Relaxed point defects in AlSc2Cu3O6 (P-3m1)

Each is one defect in a periodic cell, named by the atoms that it adds and removes. Nearby atoms may have rearranged, and its site needn't be the most stable one. Unless it was free, the lattice is the bulk crystal's, which may come from another functional.

O in place of one Cu atom (Al9Cu26O55Sc18, charge -1), loosely relaxed in r2SCAN:
108
Lattice="9.2776 0 0 4.6388 8.0347 0 0 0 17.0779" pbc="T T T"
Al 1.546 2.674 0.009
Al 4.641 2.677 0.006
Al 7.732 2.674 0.005
Al 9.279 5.358 0.004
Al 7.73 8.031 0.001
O 3.089 1.78 0.89
O 6.192 1.781 0.885
O 9.276 1.777 0.89
O 4.641 4.475 0.886
O 7.73 4.466 0.891
O 10.826 4.471 0.889
O 6.179 7.136 0.886
O 9.283 7.137 0.885
O 12.377 7.139 0.886
Cu 3.077 1.79 2.739
Cu 6.208 1.786 2.736
Cu 9.278 1.808 2.746
Cu 4.639 4.5 2.741
Cu 7.745 4.481 2.743
Cu 10.817 4.487 2.743
Cu 6.192 7.132 2.745
Cu 9.287 7.125 2.738
Cu 12.366 7.133 2.745
O 3.088 1.807 4.556
O 6.206 1.803 4.554
O 9.287 1.834 4.568
O 4.642 4.501 4.563
O 7.754 4.487 4.568
O 10.82 4.488 4.569
O 9.288 7.143 4.561
O 12.363 7.148 4.57
O 6.209 7.15 4.569
Sc 4.645 0.914 5.6
Sc 3.099 3.591 5.624
Sc 6.19 3.592 5.613
Sc 1.53 0.902 5.692
Sc 7.77 0.899 5.691
Sc 9.288 3.588 5.671
Sc 4.646 6.306 5.713
Sc 7.737 6.271 5.655
Sc 10.835 6.268 5.662
O 9.291 0.035 6.643
O 3.123 0.021 6.708
O 6.17 0.025 6.7
O 4.648 2.692 6.687
O 7.723 2.713 6.723
O 10.842 2.713 6.734
O 6.203 5.357 6.717
O 9.283 5.377 6.735
O 12.369 5.359 6.727
Cu 6.044 0.046 8.522
Cu 4.666 2.676 8.523
Cu 6.217 5.263 8.545
Cu 7.885 8.018 8.533
Cu 7.674 2.77 8.554
Cu 10.852 2.804 8.569
Cu 3.06 5.2 8.553
Cu 9.283 5.348 8.571
O 13.426 7.194 9.386
O 0.145 0.172 10.283
O 6.107 0.024 10.354
O 7.726 2.643 10.386
O 4.668 2.665 10.361
O 10.786 2.7 10.405
O 3.019 5.158 10.387
O 6.182 5.323 10.377
O 9.301 5.345 10.411
O 7.756 7.986 10.361
Sc 12.399 7.118 11.153
Sc 3.084 1.769 11.332
Sc 7.725 4.443 11.378
Sc 6.201 7.114 11.426
Sc 6.18 1.758 11.485
Sc 9.266 1.794 11.512
Sc 4.624 4.439 11.458
Sc 9.292 7.126 11.494
Sc 10.818 4.448 11.563
O 4.601 6.271 12.438
O 7.729 0.81 12.478
O 1.569 0.87 12.499
O 4.6 0.896 12.52
O 3.108 3.498 12.542
O 6.192 3.562 12.524
O 7.714 6.221 12.516
O 10.887 6.282 12.496
O 9.223 3.557 12.559
Cu 7.73 0.815 14.312
Cu 1.568 0.871 14.329
Cu 4.61 0.905 14.341
Cu 6.192 3.566 14.343
Cu 7.712 6.239 14.337
Cu 4.597 6.284 14.282
Cu 10.894 6.296 14.323
Cu 3.11 3.52 14.356
Cu 9.243 3.558 14.37
O 1.548 0.889 16.183
O 4.637 0.893 16.19
O 7.733 0.885 16.171
O 3.094 3.566 16.199
O 6.186 3.569 16.189
O 9.278 3.569 16.205
O 7.731 6.248 16.185
O 4.636 6.251 16.151
O 10.831 6.252 16.177
Al 3.096 5.361 17.072
Al 6.183 5.358 17.073
Al 4.638 8.029 17.069
Al 10.83 8.032 17.072

O in place of one Cu atom (Al9Cu26O55Sc18, charge -3), loosely relaxed in r2SCAN:
108
Lattice="9.2776 0 0 4.6388 8.0347 0 0 0 17.0779" pbc="T T T"
Al 3.105 0.007 0.003
Al 1.557 2.689 0.002
Al 4.656 2.691 0.011
O 3.104 1.793 0.89
O 6.212 1.791 0.886
O 9.283 1.795 0.888
O 4.655 4.489 0.886
O 7.749 4.477 0.892
O 10.832 4.488 0.877
O 6.193 7.146 0.89
O 9.301 7.142 0.88
O 12.385 7.153 0.883
Cu 3.098 1.777 2.73
Cu 6.211 1.785 2.737
Cu 9.262 1.821 2.744
Cu 4.655 4.504 2.737
Cu 7.761 4.479 2.746
Cu 10.79 4.469 2.726
Cu 6.191 7.113 2.748
Cu 9.266 7.129 2.732
Cu 12.386 7.148 2.742
O 3.089 1.779 4.532
O 6.192 1.789 4.547
O 4.645 4.494 4.546
O 10.783 4.452 4.538
O 9.246 7.135 4.546
O 9.256 1.829 4.56
O 7.752 4.477 4.569
O 6.189 7.108 4.565
O 12.376 7.142 4.557
Sc 3.09 3.57 5.611
Sc 6.176 3.577 5.6
Sc 10.825 6.254 5.613
Sc 1.52 0.885 5.651
Sc 4.628 0.904 5.657
Sc 7.751 0.877 5.722
Sc 9.277 3.572 5.709
Sc 7.722 6.258 5.683
Sc 4.625 6.282 5.769
O 0.028 0.034 6.62
O 6.134 0.003 6.628
O 12.33 5.301 6.63
O 3.083 0.007 6.708
O 1.558 2.678 6.703
O 4.645 2.699 6.677
O 7.7 2.699 6.722
O 6.193 5.329 6.729
O 9.286 5.375 6.725
Cu 6.014 0.108 8.497
Cu 3.085 5.137 8.502
Cu 3.329 0.056 8.552
Cu 4.633 2.669 8.55
Cu 7.632 2.746 8.56
Cu 1.711 2.847 8.551
Cu 6.206 5.232 8.565
Cu 9.331 5.388 8.57
O 12.299 7.092 8.757
O 0.225 0.12 10.376
O 5.974 0.165 10.379
O 4.711 2.711 10.405
O 7.745 2.674 10.384
O 10.837 2.722 10.386
O 3.138 5.08 10.385
O 6.196 5.357 10.388
O 9.343 5.388 10.405
O 7.786 8.011 10.387
Sc 12.417 7.164 10.669
Sc 3.127 1.796 11.32
Sc 7.771 4.475 11.373
Sc 6.18 7.174 11.45
Sc 9.308 1.749 11.451
Sc 6.221 1.781 11.538
Sc 4.662 4.481 11.543
Sc 10.873 4.482 11.537
Sc 9.329 7.164 11.541
O 7.764 0.849 12.469
O 1.633 0.934 12.548
O 9.278 3.587 12.542
O 7.756 6.227 12.541
O 4.629 6.284 12.47
O 10.938 6.304 12.457
O 4.614 0.94 12.578
O 3.126 3.512 12.577
O 6.264 3.605 12.564
Cu 7.767 0.81 14.284
Cu 1.607 0.927 14.35
Cu 9.28 3.58 14.345
Cu 7.737 6.238 14.344
Cu 4.587 6.313 14.284
Cu 10.958 6.32 14.278
Cu 4.611 0.934 14.374
Cu 3.113 3.526 14.373
Cu 6.237 3.601 14.366
O 1.56 0.903 16.204
O 4.652 0.905 16.217
O 7.749 0.896 16.165
O 3.108 3.58 16.217
O 6.201 3.583 16.211
O 9.29 3.58 16.198
O 4.648 6.266 16.165
O 7.742 6.26 16.197
O 10.85 6.266 16.157
Al 0.01 0.008 17.059
Al 6.208 0.007 17.059
Al 7.748 2.685 17.072
Al 3.108 5.378 17.058
Al 6.197 5.372 17.072
Al 9.295 5.37 17.062

O in place of one Cu atom (Al9Cu26O55Sc18, charge -2, atomic moments summing to 1 μB), relaxed in r2SCAN:
108
Lattice="9.2776 0 0 4.6388 8.0347 0 0 0 17.0779" pbc="T T T"
Al 4.662 2.691 0.009
O 3.106 1.793 0.885
O 6.222 1.788 0.884
O 9.292 1.793 0.888
O 4.66 4.494 0.884
O 7.761 4.48 0.891
O 10.84 4.494 0.885
O 6.199 7.149 0.887
O 9.312 7.14 0.885
O 12.39 7.153 0.888
Cu 3.077 1.778 2.721
Cu 6.244 1.798 2.732
Cu 9.288 1.813 2.746
Cu 4.679 4.506 2.732
Cu 7.77 4.486 2.746
Cu 10.82 4.529 2.743
Cu 6.215 7.136 2.745
Cu 9.332 7.103 2.743
Cu 12.36 7.135 2.753
O 3.081 1.78 4.528
O 6.233 1.824 4.546
O 4.695 4.486 4.545
O 9.305 1.827 4.568
O 7.762 4.482 4.574
O 10.826 4.52 4.569
O 6.235 7.145 4.567
O 9.326 7.115 4.569
O 12.365 7.139 4.582
Sc 4.66 0.913 5.557
Sc 3.12 3.579 5.56
Sc 1.543 0.89 5.712
Sc 7.785 0.893 5.7
Sc 6.21 3.586 5.663
Sc 9.308 3.59 5.658
Sc 4.666 6.296 5.697
Sc 7.763 6.267 5.661
Sc 10.87 6.276 5.77
O 0.031 0.017 6.649
O 3.146 0.021 6.704
O 6.15 0.092 6.668
O 1.59 2.713 6.704
O 4.647 2.682 6.683
O 7.756 2.708 6.728
O 3.155 5.281 6.668
O 6.223 5.363 6.729
O 9.293 5.365 6.746
Cu 3.247 0.011 8.537
Cu 6.009 0.216 8.533
Cu 4.666 2.694 8.543
Cu 1.631 2.808 8.536
Cu 3.19 5.097 8.533
Cu 7.66 2.779 8.561
Cu 6.234 5.243 8.562
Cu 9.263 5.344 8.584
O 11.942 6.896 8.811
O 0.119 0.069 10.324
O 5.963 0.194 10.393
O 4.693 2.71 10.392
O 7.71 2.679 10.386
O 10.812 2.715 10.358
O 3.149 5.067 10.393
O 6.175 5.338 10.386
O 9.321 5.381 10.414
O 7.756 8.007 10.358
Sc 12.348 7.129 10.8
Sc 3.102 1.792 11.315
Sc 9.275 1.732 11.406
Sc 7.752 4.476 11.392
Sc 6.137 7.166 11.406
Sc 10.847 4.462 11.534
Sc 9.287 7.162 11.533
Sc 6.195 1.794 11.573
Sc 4.652 4.468 11.572
O 7.743 0.816 12.444
O 4.578 6.298 12.444
O 10.925 6.307 12.429
O 1.592 0.919 12.504
O 9.264 3.558 12.527
O 7.714 6.244 12.526
O 4.579 0.935 12.568
O 3.1 3.498 12.568
O 6.251 3.609 12.579
Cu 7.765 0.796 14.271
Cu 1.587 0.916 14.323
Cu 9.289 3.554 14.337
Cu 4.572 6.327 14.272
Cu 7.724 6.269 14.337
Cu 10.954 6.325 14.264
Cu 4.595 0.921 14.37
Cu 3.096 3.518 14.37
Cu 6.236 3.599 14.378
O 10.857 6.268 16.145
O 1.565 0.903 16.185
O 4.658 0.904 16.212
O 7.757 0.893 16.152
O 3.112 3.58 16.212
O 6.209 3.584 16.215
O 9.301 3.579 16.19
O 4.652 6.27 16.152
O 7.751 6.265 16.189
Al 0.016 0.009 17.053
Al 3.111 0.008 17.076
Al 6.217 0.005 17.058
Al 1.562 2.69 17.076
Al 7.758 2.684 17.072
Al 3.114 5.38 17.058
Al 6.204 5.375 17.072
Al 9.304 5.371 17.064

O in place of one Sc atom (Al9Cu27O55Sc17, charge -1, atomic moments summing to 2.1 μB), loosely relaxed in r2SCAN:
108
Lattice="9.2776 0 0 4.6388 8.0347 0 0 0 17.0779" pbc="T T T"
Al 3.097 0.004 0.014
Al 6.171 0.004 0.018
Al 9.274 0.005 0.022
Al 7.726 2.695 0.012
Al 10.822 2.695 0.01
Al 9.273 5.365 0
O 3.112 1.802 0.895
O 6.158 1.803 0.898
O 9.272 1.807 0.898
O 4.638 4.472 0.891
O 7.72 4.477 0.903
O 10.83 4.476 0.9
O 6.184 7.132 0.901
O 12.365 7.132 0.9
O 9.274 7.154 0.912
Cu 3.152 1.821 2.736
Cu 6.116 1.827 2.738
Cu 9.277 1.846 2.717
Cu 4.642 4.469 2.739
Cu 10.831 4.498 2.747
Cu 6.205 7.101 2.738
Cu 12.345 7.098 2.736
Cu 7.716 4.497 2.751
Cu 9.271 7.157 2.765
O 9.282 1.849 4.521
O 3.135 1.821 4.556
O 6.137 1.827 4.558
O 4.645 4.486 4.566
O 7.727 4.497 4.578
O 10.824 4.498 4.573
O 6.202 7.13 4.554
O 12.351 7.125 4.55
O 9.277 7.169 4.596
Sc 1.559 0.922 5.541
Sc 7.717 0.922 5.524
Sc 3.095 3.602 5.642
Sc 4.638 6.263 5.635
Sc 4.637 0.914 5.7
Sc 6.184 3.601 5.662
Sc 9.276 3.599 5.655
Sc 7.73 6.27 5.677
Sc 10.822 6.269 5.679
O 9.271 0.066 6.554
O 3.058 0.037 6.705
O 6.218 0.037 6.7
O 1.551 2.677 6.661
O 4.633 2.714 6.727
O 7.732 2.667 6.655
O 6.174 5.383 6.738
O 9.276 5.372 6.728
O 12.378 5.376 6.731
Cu 4.617 7.969 8.334
Cu 3.054 0.019 8.542
Cu 6.23 0.003 8.537
Cu 1.668 2.736 8.488
Cu 7.657 2.701 8.482
Cu 4.621 2.701 8.563
Cu 12.344 5.333 8.581
Cu 6.207 5.359 8.588
Cu 9.281 5.363 8.559
O 4.635 7.499 10.032
O 7.577 2.776 10.241
O 1.699 2.767 10.25
O 10.856 8.006 10.346
O 4.645 2.647 10.372
O 6.226 5.364 10.403
O 9.288 5.363 10.363
O 12.342 5.352 10.398
O 7.708 8.013 10.351
O 9.273 0.578 11.017
Sc 3.009 1.787 11.42
Sc 6.287 1.783 11.408
Sc 7.786 4.363 11.446
Sc 4.646 4.454 11.384
Sc 10.779 4.363 11.458
Sc 9.277 7.143 11.454
Sc 6.147 7.218 11.527
Sc 12.406 7.202 11.522
O 4.649 0.902 12.482
O 3.118 3.569 12.53
O 6.174 3.564 12.526
O 7.734 6.236 12.515
O 10.823 6.236 12.519
O 9.279 3.695 12.612
O 4.641 6.193 12.553
O 1.857 0.794 12.719
O 7.44 0.785 12.719
Cu 4.644 0.863 14.3
Cu 3.115 3.578 14.336
Cu 6.197 3.575 14.332
Cu 7.762 6.258 14.326
Cu 10.784 6.266 14.329
Cu 1.744 0.842 14.446
Cu 7.507 0.826 14.445
Cu 9.281 3.677 14.373
Cu 4.641 6.221 14.356
O 4.636 0.888 16.178
O 3.089 3.582 16.192
O 6.188 3.58 16.191
O 9.274 3.585 16.219
O 4.635 6.261 16.202
O 7.737 6.259 16.193
O 10.81 6.26 16.193
O 1.54 0.904 16.26
O 7.724 0.901 16.258
Al 4.636 2.689 17.071
Al 6.183 5.364 17.075
Al 12.367 5.363 17.075

O in place of one Sc atom (Al9Cu27O55Sc17, charge -3), loosely relaxed in r2SCAN:
108
Lattice="9.2776 0 0 4.6388 8.0347 0 0 0 17.0779" pbc="T T T"
Al 1.558 2.631 0.016
Al 7.714 2.631 0.017
Al 9.275 5.337 0.008
O 9.277 1.715 0.914
O 3.101 1.757 0.902
O 6.172 1.757 0.904
O 4.635 4.43 0.889
O 7.702 4.45 0.904
O 10.849 4.449 0.902
O 6.187 7.097 0.893
O 9.274 7.107 0.902
O 12.366 7.097 0.896
Cu 9.27 1.701 2.73
Cu 3.132 1.756 2.741
Cu 6.142 1.755 2.743
Cu 4.632 4.436 2.73
Cu 7.672 4.501 2.734
Cu 10.877 4.494 2.732
Cu 6.205 7.091 2.734
Cu 12.352 7.097 2.736
Cu 9.263 7.122 2.75
O 9.269 1.747 4.529
O 7.7 4.49 4.545
O 10.855 4.481 4.543
O 3.109 1.778 4.558
O 6.169 1.768 4.561
O 4.63 4.444 4.55
O 6.201 7.117 4.554
O 9.269 7.128 4.577
O 12.355 7.128 4.555
Sc 9.276 3.566 5.532
Sc 1.546 0.877 5.619
Sc 7.729 0.877 5.65
Sc 6.176 3.562 5.648
Sc 4.637 6.238 5.623
Sc 4.634 0.882 5.668
Sc 3.095 3.562 5.674
Sc 7.726 6.24 5.704
Sc 10.823 6.239 5.674
O 7.757 2.681 6.6
O 10.784 2.67 6.601
O 3.079 0.003 6.703
O 4.641 2.667 6.708
O 6.163 5.343 6.694
O 9.28 5.309 6.673
O 3.102 5.353 6.692
O 4.642 8.022 6.652
O 10.823 8.026 6.7
Cu 1.732 2.74 8.405
Cu 7.546 2.729 8.407
Cu 6.175 0.002 8.547
Cu 3.133 5.333 8.544
Cu 6.151 5.334 8.546
Cu 9.277 5.367 8.516
Cu 4.644 7.934 8.488
Cu 7.743 8.027 8.55
Cu 4.644 2.681 8.578
O 1.872 2.77 10.144
O 7.427 2.76 10.148
O 9.286 5.403 10.326
O 4.652 7.881 10.256
O 4.65 2.652 10.406
O 3.108 5.357 10.359
O 6.193 5.353 10.358
O 7.763 8.01 10.358
O 10.807 8.01 10.356
Sc 7.779 4.364 11.34
Sc 10.798 4.372 11.34
Sc 3.009 1.773 11.437
Sc 6.285 1.769 11.444
Sc 4.651 4.443 11.405
Sc 6.143 7.213 11.431
Sc 12.429 7.219 11.421
Sc 9.285 7.133 11.53
O 9.291 3.005 11.881
O 4.644 0.908 12.517
O 3.072 3.58 12.522
O 6.223 3.577 12.525
O 4.643 6.22 12.522
O 7.694 6.228 12.49
O 10.876 6.236 12.491
O 1.709 0.781 12.611
O 7.591 0.781 12.612
O 9.292 4.156 12.836
Cu 4.643 0.866 14.327
Cu 3.076 3.55 14.331
Cu 6.209 3.553 14.332
Cu 4.641 6.22 14.329
Cu 7.709 6.236 14.308
Cu 10.853 6.251 14.31
Cu 1.614 0.835 14.37
Cu 7.667 0.829 14.372
Cu 9.282 3.687 14.531
O 1.545 0.863 16.229
O 4.637 0.855 16.204
O 7.728 0.862 16.23
O 3.089 3.533 16.201
O 6.185 3.533 16.202
O 4.637 6.218 16.198
O 7.734 6.218 16.194
O 10.817 6.221 16.194
O 9.274 3.509 16.325
Al 4.637 2.647 17.055
Al 3.092 5.325 17.056
Al 6.181 5.324 17.055
Al 4.637 7.997 17.067
Al 7.729 7.998 17.054
Al 10.821 7.997 17.056

O in place of one Sc atom (Al9Cu27O55Sc17, charge -2, atomic moments summing to 1 μB), loosely relaxed in r2SCAN:
108
Lattice="9.2776 0 0 4.6388 8.0347 0 0 0 17.0779" pbc="T T T"
Al 1.558 2.632 0.021
Al 7.717 2.632 0.019
Al 9.275 5.337 0.011
O 9.276 1.717 0.914
O 3.102 1.757 0.9
O 6.174 1.756 0.9
O 4.637 4.431 0.883
O 7.705 4.45 0.902
O 10.847 4.45 0.901
O 6.188 7.097 0.894
O 9.275 7.106 0.902
O 12.365 7.098 0.895
Cu 9.271 1.705 2.732
Cu 3.129 1.755 2.74
Cu 6.145 1.754 2.74
Cu 4.634 4.438 2.725
Cu 7.679 4.496 2.734
Cu 10.872 4.49 2.733
Cu 6.204 7.094 2.737
Cu 12.353 7.098 2.737
Cu 9.266 7.121 2.753
O 9.271 1.749 4.536
O 4.633 4.447 4.546
O 7.704 4.487 4.549
O 10.851 4.48 4.547
O 3.112 1.772 4.56
O 6.166 1.766 4.561
O 6.202 7.117 4.56
O 9.271 7.13 4.584
O 12.355 7.124 4.559
Sc 9.275 3.565 5.538
Sc 1.547 0.877 5.616
Sc 7.726 0.877 5.637
Sc 3.099 3.56 5.648
Sc 6.175 3.56 5.63
Sc 4.638 6.235 5.62
Sc 4.635 0.883 5.67
Sc 7.727 6.238 5.696
Sc 10.822 6.238 5.672
O 7.75 2.679 6.611
O 10.795 2.673 6.609
O 3.079 0 6.714
O 4.64 2.674 6.722
O 3.104 5.345 6.7
O 6.165 5.337 6.702
O 9.28 5.31 6.683
O 4.639 8.022 6.655
O 10.826 8.026 6.71
Cu 1.752 2.746 8.407
Cu 7.531 2.724 8.412
Cu 3.139 5.328 8.545
Cu 6.152 5.334 8.548
Cu 9.281 5.372 8.518
Cu 4.632 7.928 8.485
Cu 6.168 0 8.551
Cu 4.645 2.685 8.586
Cu 7.742 8.029 8.555
O 1.866 2.771 10.139
O 7.43 2.762 10.146
O 9.285 5.407 10.324
O 4.65 7.885 10.251
O 4.649 2.654 10.406
O 3.106 5.355 10.356
O 6.189 5.353 10.358
O 7.761 8.019 10.362
O 10.807 8.019 10.358
Sc 7.774 4.378 11.339
Sc 10.8 4.382 11.34
Sc 4.648 4.448 11.422
Sc 6.136 7.223 11.43
Sc 12.432 7.223 11.419
Sc 3.006 1.776 11.458
Sc 6.285 1.771 11.462
Sc 9.285 7.136 11.524
O 9.286 2.993 11.847
O 4.644 0.913 12.514
O 3.069 3.583 12.525
O 6.223 3.582 12.525
O 4.642 6.224 12.522
O 7.694 6.228 12.483
O 10.872 6.233 12.488
O 1.706 0.785 12.614
O 7.594 0.783 12.611
O 9.292 4.12 12.821
Cu 4.642 0.866 14.326
Cu 3.075 3.553 14.333
Cu 6.208 3.553 14.333
Cu 4.639 6.225 14.33
Cu 7.714 6.235 14.303
Cu 10.847 6.248 14.307
Cu 1.617 0.835 14.373
Cu 7.662 0.816 14.372
Cu 9.289 3.67 14.522
O 1.546 0.863 16.225
O 4.637 0.855 16.196
O 7.727 0.86 16.224
O 3.089 3.533 16.197
O 6.187 3.533 16.196
O 4.637 6.219 16.194
O 7.735 6.218 16.183
O 10.817 6.221 16.186
O 9.276 3.51 16.315
Al 4.638 2.647 17.058
Al 3.092 5.326 17.06
Al 6.183 5.325 17.059
Al 4.637 7.996 17.074
Al 7.73 7.997 17.059
Al 10.821 7.997 17.061

O in place of one Sc atom (Al9Cu27O55Sc17, charge -4, atomic moments summing to 1 μB), loosely relaxed in r2SCAN:
108
Lattice="9.2776 0 0 4.6388 8.0347 0 0 0 17.0779" pbc="T T T"
Al 4.609 2.668 0.025
Al 7.706 2.666 0.011
Al 10.805 2.668 0.041
Al 6.159 5.34 0.009
Al 9.252 5.343 0.01
Al 12.346 5.336 0.025
Al 7.707 8.019 0.009
Al 13.893 8.019 0.009
O 6.156 1.774 0.905
O 9.249 1.77 0.92
O 7.697 4.456 0.917
O 6.162 7.117 0.913
O 9.249 7.125 0.906
O 12.346 7.123 0.903
O 3.076 1.785 0.956
O 4.607 4.445 0.952
O 10.815 4.45 0.957
Cu 6.201 1.754 2.741
Cu 9.208 1.751 2.75
Cu 9.213 7.107 2.744
Cu 12.348 7.175 2.738
Cu 3.075 1.891 2.816
Cu 4.519 4.399 2.817
Cu 10.902 4.401 2.818
Cu 7.7 4.492 2.757
Cu 6.196 7.102 2.751
O 6.22 1.749 4.543
O 9.206 1.754 4.55
O 12.35 7.204 4.54
O 3.077 1.886 4.643
O 10.895 4.412 4.648
O 7.715 4.51 4.567
O 6.218 7.112 4.56
O 9.2 7.107 4.552
O 4.535 4.413 4.65
Sc 1.533 0.903 5.583
Sc 4.617 0.893 5.574
Sc 6.162 3.56 5.59
Sc 9.273 3.561 5.596
Sc 10.805 6.248 5.567
Sc 4.618 6.251 5.579
Sc 7.711 0.888 5.798
Sc 7.709 6.242 5.802
Sc 3.086 3.587 6.193
O 3.075 0.035 6.707
O 4.824 2.537 6.705
O 10.623 2.561 6.708
O 7.717 2.716 6.685
O 6.123 5.329 6.714
O 9.298 5.336 6.707
O 12.341 5.625 6.704
O 4.663 8.017 6.678
O 10.757 8.005 6.697
O 3.147 3.674 8.214
Cu 7.681 2.64 8.527
Cu 13.885 8.018 8.525
Cu 4.707 2.492 8.597
Cu 10.702 2.543 8.597
Cu 6.194 5.358 8.562
Cu 9.246 5.369 8.552
Cu 12.293 5.56 8.597
Cu 7.719 8.018 8.554
Cu 10.785 8.024 8.557
O 7.55 2.712 10.299
O 4.588 7.823 10.294
O 4.61 2.586 10.443
O 1.547 2.651 10.403
O 6.157 5.32 10.379
O 9.243 5.338 10.366
O 12.296 5.362 10.439
O 7.715 7.987 10.371
O 10.777 7.985 10.381
Sc 7.742 4.341 11.446
Sc 4.59 4.417 11.379
Sc 6.099 7.181 11.44
Sc 2.949 1.742 11.478
Sc 6.241 1.744 11.471
Sc 10.733 4.331 11.46
Sc 9.243 7.101 11.518
Sc 12.38 7.189 11.488
O 4.606 0.854 12.549
O 6.13 3.553 12.548
O 7.674 6.198 12.513
O 10.792 6.207 12.547
O 7.571 0.789 12.639
O 3.071 3.545 12.56
O 4.614 6.181 12.55
O 1.66 0.73 12.653
O 9.221 3.726 12.65
Cu 7.694 6.219 14.329
Cu 1.593 0.819 14.411
Cu 7.651 0.843 14.397
Cu 4.602 0.862 14.355
Cu 3.07 3.558 14.368
Cu 6.144 3.578 14.356
Cu 9.249 3.645 14.41
Cu 4.631 6.196 14.358
Cu 10.782 6.216 14.354
O 4.603 0.881 16.231
O 7.712 0.882 16.247
O 3.067 3.557 16.24
O 6.151 3.565 16.229
O 4.617 6.222 16.23
O 7.705 6.233 16.213
O 10.796 6.223 16.23
O 1.528 0.886 16.266
O 9.262 3.56 16.267
Al 10.797 8.019 17.074

O in place of one Al atom (Al8Cu27O55Sc18, charge -1, atomic moments summing to 2 μB), relaxed in r2SCAN:
108
Lattice="9.2776 0 0 4.6388 8.0347 0 0 0 17.0779" pbc="T T T"
Al 3.092 0.01 0.031
Al 6.22 0.008 0.027
Al 1.55 2.68 0.031
Al 7.766 2.693 0.038
Al 3.112 5.388 0.026
Al 6.213 5.386 0.038
Al 4.654 2.691 0.062
O 7.758 4.484 0.89
O 10.834 4.484 0.894
O 9.298 7.147 0.894
O 3.158 1.828 1.003
O 6.158 1.827 1.007
O 9.299 2.144 0.97
O 4.658 4.426 1.006
O 6.502 6.989 0.969
O 12.101 6.99 0.96
Cu 9.298 1.934 2.744
Cu 7.755 4.481 2.73
Cu 10.826 4.48 2.729
Cu 6.327 7.088 2.744
Cu 9.292 7.139 2.729
Cu 12.215 7.054 2.743
Cu 3.155 1.825 2.809
Cu 6.146 1.811 2.808
Cu 4.639 4.423 2.807
O 3.101 1.791 4.637
O 6.177 1.788 4.633
O 9.284 1.772 4.581
O 4.637 4.458 4.631
O 7.721 4.459 4.574
O 10.841 4.46 4.576
O 12.373 7.144 4.579
O 6.176 7.155 4.58
O 9.282 7.16 4.576
Sc 9.279 3.571 5.621
Sc 7.731 6.252 5.621
Sc 10.825 6.251 5.637
Sc 1.544 0.891 5.664
Sc 4.639 0.889 5.697
Sc 7.736 0.889 5.65
Sc 3.09 3.575 5.695
Sc 6.19 3.575 5.685
Sc 4.639 6.256 5.651
O 7.749 2.678 6.726
O 10.805 2.681 6.74
O 6.194 5.373 6.727
O 9.274 5.355 6.705
O 12.364 5.372 6.741
O 7.725 8.017 6.742
O 10.834 8.022 6.741
O 13.913 8.033 6.742
O 4.641 2.681 6.758
Cu 7.746 2.673 8.549
Cu 9.275 5.352 8.534
Cu 4.62 2.667 8.577
Cu 10.814 2.669 8.569
Cu 6.189 5.372 8.55
Cu 12.366 5.388 8.57
Cu 7.717 8.028 8.571
Cu 10.851 8.015 8.57
Cu 13.897 8.022 8.575
O 3.082 0.014 10.398
O 1.556 2.66 10.396
O 4.605 2.655 10.397
O 7.723 2.676 10.371
O 6.183 5.35 10.372
O 9.271 5.349 10.36
O 12.374 5.384 10.398
O 10.852 8.023 10.398
O 13.894 8.019 10.407
Sc 6.172 1.786 11.445
Sc 4.634 4.448 11.439
Sc 10.828 4.461 11.434
Sc 9.281 7.142 11.43
Sc 3.08 1.778 11.535
Sc 9.27 1.779 11.459
Sc 7.724 4.456 11.452
Sc 6.177 7.137 11.465
Sc 12.381 7.147 11.559
O 1.531 0.884 12.546
O 7.687 0.952 12.531
O 6.177 3.565 12.538
O 9.278 3.571 12.492
O 4.669 6.176 12.531
O 7.735 6.245 12.491
O 10.803 6.235 12.503
O 4.645 0.876 12.552
O 3.085 3.582 12.552
Cu 9.282 3.674 14.314
Cu 7.822 6.2 14.314
Cu 10.716 6.184 14.323
Cu 1.408 0.82 14.449
Cu 4.682 0.893 14.397
Cu 7.629 1.034 14.399
Cu 3.116 3.609 14.397
Cu 6.167 3.564 14.388
Cu 4.708 6.086 14.398
O 13.704 7.91 14.489
O 9.294 3.634 16.122
O 7.791 6.238 16.122
O 10.796 6.236 16.127
O 4.653 0.906 16.234
O 1.89 1.097 16.156
O 7.405 1.13 16.167
O 3.109 3.583 16.235
O 6.194 3.58 16.227
O 4.677 5.852 16.166
Al 9.296 5.371 17.049
